Relaxed crystal structures

Ac4NiMn2PdO12 (R-3), relaxed in r2SCAN+U:
{"group": "R-3", "cell": {"a": 5.654, "c": 27.297}, "sites": [["Ac", "6c", 0, 0, 0.1237], ["Ac", "6c", 0, 0, 0.3738], ["Ni", "3a", 0, 0, 0], ["Pd", "3b", 0, 0, 0.5], ["Mn", "6c", 0, 0, 0.2512], ["O", "18f", 0.3436, 0.2143, 0.0422], ["O", "18f", 0.9826, 0.4453, 0.1229]]}
